Relaxed structures: Fm-3m NaI(100) on Ia-3 Sc2O3(100)

5 cells of NaI(100) on 1 of Sc2O3(100), with [031] along [001]; the film is strained by −2.5% and −2.5% in the plane and +1.3% along its normal. The learned potential PET-MAD placed the film on the substrate, for up to three pairs of terminations. DFT then relaxed up to 6 Å on each side of the interface, with the rest of the substrate held and the rest of the film rigid, and the same atoms of each slab alone.

The interface (30 I, 30 Na, 96 O and 64 Sc atoms), relaxed in r2SCAN+rVV10:
220
Lattice="9.8413 0 0 0 9.8413 0 0 0 53.76" pbc="T T F"
O 8.388 6.138 7.236
Sc 4.569 7.184 8.427
Sc 9.37 7.322 8.4
Sc 7.641 4.934 8.614
Sc 2.415 0.118 8.755
O 1.343 8.156 8.949
O 3.66 1.528 9.242
O 6.145 6.564 9.219
O 8.879 3.501 9.305
O 3.496 5.941 9.338
O 6.584 0.968 9.434
O 8.446 8.693 9.398
O 3.908 8.7 9.452
O 6.215 3.91 9.696
O 1.175 1.056 9.853
O 8.749 6.106 9.894
Sc 5.095 0.454 10.448
Sc 7.415 2.397 10.408
Sc 5.031 5.153 10.64
Sc 2.434 7.289 10.629
Sc 2.573 2.319 10.737
Sc 7.355 7.495 10.701
Sc 9.763 9.535 10.688
Sc 9.694 4.529 10.798
O 8.801 1.177 11.613
O 3.891 3.724 11.581
O 1.097 6.072 11.551
O 5.934 8.697 11.58
O 3.427 1.044 11.948
O 1.197 3.401 11.909
O 6.449 6.015 11.932
O 1.532 8.728 11.859
O 6.106 1.559 12.009
O 8.313 3.835 11.994
O 3.746 6.428 12.003
O 8.649 8.365 12.093
Sc 7.33 0.061 12.744
Sc 2.495 4.914 12.73
Sc 4.619 2.433 13.094
Sc 9.478 2.442 13.096
Sc 0.35 7.385 13.094
Sc 5.262 7.389 13.075
Sc 2.473 9.826 13.431
Sc 7.369 4.925 13.453
O 1.17 1.522 14.147
O 6.091 3.399 14.147
O 8.671 6.442 14.147
O 3.75 8.32 14.147
O 8.32 1.066 14.251
O 3.399 3.855 14.251
O 1.522 5.987 14.251
O 6.442 8.775 14.251
O 3.855 1.17 14.602
O 8.775 3.75 14.602
O 5.987 6.091 14.602
O 1.066 8.671 14.602
Sc 0 0.351 15.541
Sc 2.46 2.46 15.541
Sc 7.381 2.46 15.541
Sc 4.921 4.57 15.541
Sc 0 5.272 15.541
Sc 2.46 7.381 15.541
Sc 7.381 7.381 15.541
Sc 4.921 9.49 15.541
O 5.987 1.17 16.48
O 1.066 3.75 16.48
O 3.855 6.091 16.48
O 8.775 8.671 16.48
O 1.522 1.066 16.831
O 6.442 3.855 16.831
O 8.32 5.987 16.831
O 3.399 8.775 16.831
O 8.671 1.522 16.936
O 3.75 3.399 16.936
O 1.17 6.442 16.936
O 6.091 8.32 16.936
Sc 7.381 0 17.65
Sc 2.46 4.921 17.65
Sc 0.351 2.46 18.002
Sc 5.272 2.46 18.002
Sc 4.57 7.381 18.002
Sc 9.49 7.381 18.002
Sc 2.46 0 18.353
Sc 7.381 4.921 18.353
O 3.75 1.522 19.068
O 8.671 3.399 19.068
O 6.091 6.442 19.068
O 1.17 8.32 19.068
O 6.442 1.066 19.172
O 1.522 3.855 19.172
O 3.399 5.987 19.172
O 8.32 8.775 19.172
O 1.066 1.17 19.523
O 5.987 3.75 19.523
O 8.775 6.091 19.523
O 3.855 8.671 19.523
Sc 4.921 0.351 20.462
Sc 2.46 2.46 20.462
Sc 7.381 2.46 20.462
Sc 0 4.57 20.462
Sc 4.921 5.272 20.462
Sc 2.46 7.381 20.462
Sc 7.381 7.381 20.462
Sc 0 9.49 20.462
O 8.775 1.17 21.401
O 3.855 3.75 21.401
O 1.066 6.091 21.401
O 5.987 8.671 21.401
O 3.399 1.066 21.752
O 8.32 3.855 21.752
O 6.442 5.987 21.752
O 1.522 8.775 21.752
O 6.091 1.522 21.856
O 1.17 3.399 21.856
O 3.75 6.442 21.856
O 8.671 8.32 21.856
Sc 2.475 4.915 22.546
Sc 7.374 0.019 22.56
Sc 9.495 2.449 22.922
Sc 4.57 2.456 22.923
Sc 0.361 7.409 22.923
Sc 5.24 7.402 22.91
Sc 7.366 4.934 23.279
Sc 2.475 9.808 23.281
O 1.17 1.488 23.975
O 6.093 3.425 23.953
O 1.544 6.008 24.014
O 3.736 8.297 23.983
O 8.306 1.074 24.126
O 3.383 3.825 24.066
O 8.674 6.444 24.114
O 6.432 8.806 24.051
O 3.893 1.158 24.423
O 8.757 3.756 24.437
O 5.991 6.139 24.427
O 1.014 8.679 24.427
Sc 0.167 5.276 25.207
Sc 2.486 2.375 25.338
Sc 4.854 4.669 25.341
Sc 7.303 7.553 25.288
Sc 0.018 0.326 25.416
Sc 7.387 2.521 25.354
Sc 2.465 7.423 25.524
Sc 4.792 9.424 25.502
O 1.1 3.732 26.137
O 3.655 5.942 26.245
O 8.725 8.713 26.397
O 5.928 1.185 26.535
O 6.398 3.933 26.597
O 3.28 8.87 26.552
O 1.429 1.143 26.7
O 0.991 6.353 26.698
O 6.155 8.351 26.689
O 3.744 3.3 26.76
O 8.551 1.626 26.865
Sc 2.299 4.897 27.384
Sc 7.339 9.762 27.359
Sc 5.338 2.735 27.621
Sc 0.417 2.507 27.675
Na 9.775 7.529 28.224
Na 2.72 0.012 28.367
O 1.54 3.684 28.724
I 8.271 4.915 29.72
I 2.572 6.953 30.01
I 6.368 9.181 30.065
I 0.312 0.687 30.188
Na 5.505 6.158 30.155
I 4.533 2.987 30.397
Na 7.517 2.128 30.763
Na 1.353 4.188 30.753
I 5.474 5.908 33.421
Na 2.522 6.964 33.396
Na 0.646 0.881 33.519
I 9.411 7.847 33.545
Na 6.5 8.86 33.537
I 3.582 0.007 33.562
Na 8.417 4.986 33.63
I 7.527 1.995 33.71
Na 4.522 2.927 33.662
I 1.542 3.925 33.679
Na 3.537 0.004 36.821
I 0.584 0.989 36.821
Na 7.473 1.973 36.821
I 4.521 2.957 36.821
Na 1.569 3.941 36.821
I 8.457 4.925 36.821
Na 5.505 5.909 36.821
I 2.553 6.893 36.821
Na 9.442 7.878 36.821
I 6.489 8.862 36.821
I 3.537 0.004 40.053
Na 0.584 0.989 40.053
I 7.473 1.973 40.053
Na 4.521 2.957 40.053
I 1.569 3.941 40.053
Na 8.457 4.925 40.053
I 5.505 5.909 40.053
Na 2.553 6.893 40.053
I 9.442 7.878 40.053
Na 6.489 8.862 40.053
I 0.59 0.987 43.238
I 4.527 2.955 43.238
I 8.463 4.924 43.238
I 2.559 6.892 43.238
I 6.495 8.86 43.238
Na 3.548 0.006 43.311
Na 7.484 1.974 43.311
Na 1.58 3.942 43.311
Na 5.516 5.911 43.311
Na 9.453 7.879 43.311
Na 0.596 0.991 46.354
Na 4.533 2.959 46.354
Na 8.469 4.927 46.354
Na 2.565 6.895 46.354
Na 6.501 8.864 46.354
I 3.548 0.004 46.56
I 7.485 1.972 46.56
I 1.58 3.941 46.56
I 5.517 5.909 46.56
I 9.453 7.877 46.56

The strained slab of Fm-3m NaI(100) alone (30 I and 30 Na atoms), relaxed in r2SCAN+rVV10:
60
Lattice="9.8413 0 0 0 9.8413 0 0 0 30.24" pbc="T T F"
I 0.586 0.951 7.017
I 4.524 2.922 6.997
I 8.46 4.886 7.003
I 2.553 6.856 6.995
I 6.491 8.823 7.003
Na 7.479 1.936 7.2
Na 1.569 3.905 7.199
Na 5.507 5.876 7.202
Na 9.441 7.841 7.212
Na 3.543 9.806 7.188
Na 0.584 0.951 10.244
Na 4.519 2.917 10.236
Na 8.458 4.884 10.235
Na 2.554 6.857 10.235
Na 6.49 8.822 10.234
I 7.47 1.934 10.319
I 1.568 3.904 10.319
I 5.503 5.869 10.317
I 9.44 7.836 10.324
I 3.536 9.806 10.319
I 0.578 0.951 13.506
Na 7.467 1.935 13.506
I 4.515 2.919 13.506
Na 1.562 3.903 13.506
I 8.451 4.887 13.506
Na 5.499 5.871 13.506
I 2.546 6.855 13.506
Na 9.435 7.84 13.506
I 6.483 8.824 13.506
Na 3.53 9.808 13.506
Na 0.578 0.951 16.738
I 7.467 1.935 16.738
Na 4.515 2.919 16.738
I 1.562 3.903 16.738
Na 8.451 4.887 16.738
I 5.499 5.871 16.738
Na 2.546 6.855 16.738
I 9.435 7.84 16.738
Na 6.483 8.824 16.738
I 3.53 9.808 16.738
I 0.584 0.949 19.923
I 4.521 2.917 19.923
I 8.457 4.886 19.923
I 2.552 6.854 19.923
I 6.489 8.822 19.923
Na 7.478 1.936 19.995
Na 1.573 3.904 19.995
Na 5.51 5.873 19.995
Na 9.446 7.841 19.995
Na 3.542 9.809 19.995
Na 0.59 0.953 23.039
Na 4.527 2.921 23.039
Na 8.463 4.889 23.039
Na 2.558 6.857 23.039
Na 6.495 8.826 23.039
I 7.479 1.935 23.245
I 1.574 3.903 23.245
I 5.51 5.871 23.245
I 9.447 7.839 23.245
I 3.542 9.808 23.245

The interface (30 I, 30 Na, 96 O and 64 Sc atoms), relaxed in r2SCAN+rVV10:
220
Lattice="9.8413 0 0 0 9.8413 0 0 0 53.76" pbc="T T F"
O 6.272 3.726 7.038
O 8.486 6.121 7.037
Sc 5.436 2.523 8.197
Sc 7.379 4.925 8.154
Sc 9.33 7.316 8.201
Sc 2.461 0.001 8.606
O 3.631 1.706 8.886
O 1.294 8.139 8.884
O 6.395 1.089 9.187
O 8.736 3.509 9.192
O 6.023 6.335 9.191
O 8.369 8.752 9.188
O 1.22 0.989 9.692
O 6.046 3.674 9.709
O 8.712 6.167 9.708
O 3.703 8.853 9.694
Sc 7.507 2.391 10.36
Sc 7.256 7.45 10.361
Sc 5.036 0.363 10.464
Sc 9.727 9.479 10.466
Sc 2.496 2.328 10.559
Sc 9.573 4.614 10.58
Sc 5.191 5.227 10.581
Sc 2.428 7.515 10.56
O 8.817 1.152 11.443
O 3.816 3.744 11.385
O 1.106 6.099 11.384
O 5.946 8.691 11.444
O 1.144 3.413 11.694
O 3.778 6.429 11.695
O 3.425 1.072 11.766
O 8.262 3.804 11.846
O 6.502 6.04 11.846
O 1.496 8.77 11.766
O 6.117 1.499 11.894
O 8.647 8.345 11.894
Sc 2.46 4.919 12.512
Sc 7.38 0 12.597
Sc 9.483 2.446 12.928
Sc 4.604 2.463 12.923
Sc 0.318 7.379 12.923
Sc 5.28 7.397 12.928
Sc 2.46 0 13.297
Sc 7.38 4.921 13.329
O 1.17 1.522 13.988
O 6.091 3.399 13.988
O 8.671 6.442 13.988
O 3.75 8.32 13.988
O 8.32 1.066 14.092
O 3.399 3.855 14.092
O 1.522 5.987 14.092
O 6.442 8.775 14.092
O 3.855 1.17 14.443
O 8.775 3.75 14.443
O 5.987 6.091 14.443
O 1.066 8.671 14.443
Sc 0 0.351 15.382
Sc 2.46 2.46 15.382
Sc 7.381 2.46 15.382
Sc 4.921 4.57 15.382
Sc 0 5.272 15.382
Sc 2.46 7.381 15.382
Sc 7.381 7.381 15.382
Sc 4.921 9.49 15.382
O 5.987 1.17 16.321
O 1.066 3.75 16.321
O 3.855 6.091 16.321
O 8.775 8.671 16.321
O 1.522 1.066 16.672
O 6.442 3.855 16.672
O 8.32 5.987 16.672
O 3.399 8.775 16.672
O 8.671 1.522 16.776
O 3.75 3.399 16.776
O 1.17 6.442 16.776
O 6.091 8.32 16.776
Sc 7.381 0 17.491
Sc 2.46 4.921 17.491
Sc 0.351 2.46 17.842
Sc 5.272 2.46 17.842
Sc 4.57 7.381 17.842
Sc 9.49 7.381 17.842
Sc 2.46 0 18.194
Sc 7.381 4.921 18.194
O 3.75 1.522 18.908
O 8.671 3.399 18.908
O 6.091 6.442 18.908
O 1.17 8.32 18.908
O 6.442 1.066 19.013
O 1.522 3.855 19.013
O 3.399 5.987 19.013
O 8.32 8.775 19.013
O 1.066 1.17 19.364
O 5.987 3.75 19.364
O 8.775 6.091 19.364
O 3.855 8.671 19.364
Sc 4.921 0.351 20.303
Sc 2.46 2.46 20.303
Sc 7.381 2.46 20.303
Sc 0 4.57 20.303
Sc 4.921 5.272 20.303
Sc 2.46 7.381 20.303
Sc 7.381 7.381 20.303
Sc 0 9.49 20.303
O 8.775 1.17 21.241
O 3.855 3.75 21.241
O 1.066 6.091 21.241
O 5.987 8.671 21.241
O 3.399 1.066 21.593
O 8.32 3.855 21.593
O 6.442 5.987 21.593
O 1.522 8.775 21.593
O 6.091 1.522 21.697
O 1.17 3.399 21.697
O 3.75 6.442 21.697
O 8.671 8.32 21.697
Sc 7.381 0 22.365
Sc 2.46 4.92 22.356
Sc 4.553 2.436 22.764
Sc 9.521 2.461 22.775
Sc 0.366 7.406 22.763
Sc 5.241 7.38 22.776
Sc 2.459 0 23.119
Sc 7.38 4.921 23.173
O 1.19 1.504 23.836
O 3.332 3.802 23.844
O 1.587 6.038 23.842
O 3.729 8.337 23.834
O 8.344 1.036 23.89
O 6.416 8.804 23.892
O 6.042 3.418 23.959
O 8.717 6.424 23.958
O 3.895 1.14 24.27
O 8.718 3.731 24.292
O 6.041 6.11 24.294
O 1.022 8.702 24.268
Sc 7.37 2.268 25.09
Sc 4.668 4.604 25.094
Sc 0.248 5.235 25.09
Sc 7.39 7.573 25.093
Sc 0.063 0.383 25.275
Sc 2.566 2.394 25.327
Sc 2.352 7.447 25.321
Sc 4.854 9.459 25.273
O 1.113 3.671 25.941
O 3.804 6.169 25.942
O 6.126 0.992 26.083
O 8.632 8.851 26.085
O 3.802 3.504 26.487
O 1.11 6.342 26.48
O 1.477 1.118 26.616
O 8.593 1.693 26.593
O 6.167 8.151 26.598
O 3.438 8.723 26.611
Sc 7.377 0 27.223
Sc 2.449 4.925 27.422
Sc 0.388 2.565 27.489
Sc 4.523 7.278 27.489
Na 2.44 9.823 28.396
O 1.162 3.932 28.57
O 3.714 5.937 28.577
I 9.122 0.886 29.823
I 5.575 8.99 29.82
I 7.338 4.94 30.19
Na 0.665 4.345 30.625
Na 4.169 5.527 30.64
Na 6.284 2.123 30.655
I 3.332 2.507 30.688
I 1.508 7.361 30.681
Na 8.398 7.755 30.669
I 0.427 3.988 33.748
Na 7.332 4.94 33.665
Na 9.388 1 33.833
I 6.434 1.95 33.751
Na 3.399 2.902 33.765
I 4.394 5.894 33.755
Na 1.422 6.977 33.764
I 8.229 7.931 33.755
Na 5.272 8.883 33.828
I 2.409 0.019 33.936
Na 2.41 0.019 37.027
I 9.299 1.004 37.027
Na 6.346 1.988 37.027
I 3.394 2.972 37.027
Na 0.442 3.956 37.027
I 7.331 4.94 37.027
Na 4.378 5.924 37.027
I 1.426 6.908 37.027
Na 8.315 7.892 37.027
I 5.362 8.877 37.027
I 2.41 0.019 40.259
Na 9.299 1.004 40.259
I 6.346 1.988 40.259
Na 3.394 2.972 40.259
I 0.442 3.956 40.259
Na 7.331 4.94 40.259
I 4.378 5.924 40.259
Na 1.426 6.908 40.259
I 8.315 7.892 40.259
Na 5.362 8.877 40.259
I 9.305 1.002 43.444
I 3.4 2.97 43.444
I 7.337 4.938 43.444
I 1.432 6.907 43.444
I 5.368 8.875 43.444
Na 2.421 0.021 43.516
Na 6.358 1.989 43.516
Na 0.453 3.957 43.516
Na 4.389 5.926 43.516
Na 8.326 7.894 43.516
Na 9.311 1.006 46.56
Na 3.406 2.974 46.56
Na 7.343 4.942 46.56
Na 1.438 6.91 46.56
Na 5.374 8.879 46.56
I 2.421 0.019 46.766
I 6.358 1.987 46.766
I 0.453 3.956 46.766
I 4.39 5.924 46.766
I 8.326 7.892 46.766
